Relaxed structures: Fm-3m KCl(110) on P-4m2 InGaSb2(100) [zincblende (110)]

1 cell of KCl(110) on 1 of InGaSb2(100), with [1-10] along [010]; the film is strained by +2.4% and +0.7% in the plane and −0.7% along its normal. The learned potential PET-MAD placed the film on the substrate, for up to three pairs of terminations. DFT then relaxed up to 6 Å on each side of the interface, with the rest of the substrate held and the rest of the film rigid, and the same atoms of each slab alone.

The interface (9 Cl, 5 Ga, 5 In, 9 K and 10 Sb atoms), relaxed in r2SCAN+rVV10:
38
Lattice="4.4447 0 0 0 6.3882 0 0 0 53.76" pbc="T T F"
Sb 4.442 1.559 6.761
Ga 2.219 2.757 7.621
In 0.003 0.079 9.194
Sb 2.222 4.736 9.354
Sb 0 1.708 11.521
Ga 2.222 3.194 11.521
In 0 0 13.744
Sb 2.222 4.681 13.744
Sb 0 1.708 15.966
Ga 2.222 3.194 15.966
In 0 0 18.189
Sb 2.222 4.681 18.189
Sb 0 1.708 20.411
Ga 2.222 3.194 20.411
Sb 2.22 4.705 22.604
In 4.442 0.026 22.661
Ga 2.219 3.266 24.835
Sb 4.441 1.776 24.878
In 4.439 6.19 26.842
Sb 2.216 4.535 27.134
Cl 4.439 0.614 29.473
K 4.438 3.686 29.676
K 2.216 0.534 31.649
Cl 2.215 3.736 31.803
Cl 4.438 0.55 33.881
K 4.437 3.744 33.941
K 2.215 0.552 36.095
Cl 2.215 3.747 36.095
Cl 4.437 0.552 38.286
K 4.437 3.747 38.286
K 2.215 0.552 40.477
Cl 2.215 3.747 40.477
Cl 4.437 0.552 42.669
K 4.437 3.747 42.669
K 2.219 0.555 44.899
Cl 2.214 3.747 44.89
K 4.434 3.745 46.945
Cl 0 0.548 46.999

The strained slab of Fm-3m KCl(110) alone (9 Cl and 9 K atoms), relaxed in r2SCAN+rVV10:
18
Lattice="4.4447 0 0 0 6.3882 0 0 0 30.72" pbc="T T F"
Cl 4.441 0.549 6.647
K 4.436 3.737 6.719
K 2.217 0.555 8.744
Cl 2.214 3.748 8.783
Cl 4.439 0.558 10.982
K 4.437 3.75 11.002
K 2.214 0.556 13.169
Cl 2.214 3.75 13.169
Cl 4.437 0.556 15.36
K 4.437 3.75 15.36
K 2.214 0.556 17.551
Cl 2.214 3.75 17.551
Cl 4.437 0.556 19.742
K 4.437 3.75 19.742
K 2.219 0.558 21.973
Cl 2.213 3.751 21.964
K 4.433 3.748 24.019
Cl 4.444 0.552 24.073

The interface (9 Cl, 5 Ga, 5 In, 9 K and 10 Sb atoms), relaxed in r2SCAN+rVV10:
38
Lattice="4.4447 0 0 0 6.3882 0 0 0 53.76" pbc="T T F"
Sb 2.215 4.46 6.872
In 4.438 5.939 7.623
Sb 0.003 1.752 9.314
Ga 2.228 3.246 9.254
In 0 0 11.532
Sb 2.222 4.681 11.532
Sb 0 1.708 13.754
Ga 2.222 3.194 13.754
In 0 0 15.976
Sb 2.222 4.681 15.976
Sb 0 1.708 18.199
Ga 2.222 3.194 18.199
In 0 0 20.421
Sb 2.222 4.681 20.421
Ga 2.222 3.188 22.633
Sb 0 1.701 22.655
Sb 2.222 4.721 24.834
In 0 0.037 24.916
Ga 2.223 2.973 26.823
Sb 0.001 1.576 27.245
Cl 2.225 3.977 29.231
K 2.224 0.605 29.65
K 0.005 3.822 31.464
Cl 0.003 0.635 31.745
Cl 2.227 3.83 33.733
K 2.226 0.638 33.849
Cl 0.005 0.635 35.979
K 0.005 3.829 35.979
K 2.228 0.635 38.171
Cl 2.228 3.829 38.171
Cl 0.005 0.635 40.362
K 0.005 3.829 40.362
K 2.228 0.635 42.553
Cl 2.228 3.829 42.553
Cl 0.004 0.636 44.775
K 0.009 3.832 44.784
K 2.224 0.633 46.83
Cl 2.235 3.825 46.884
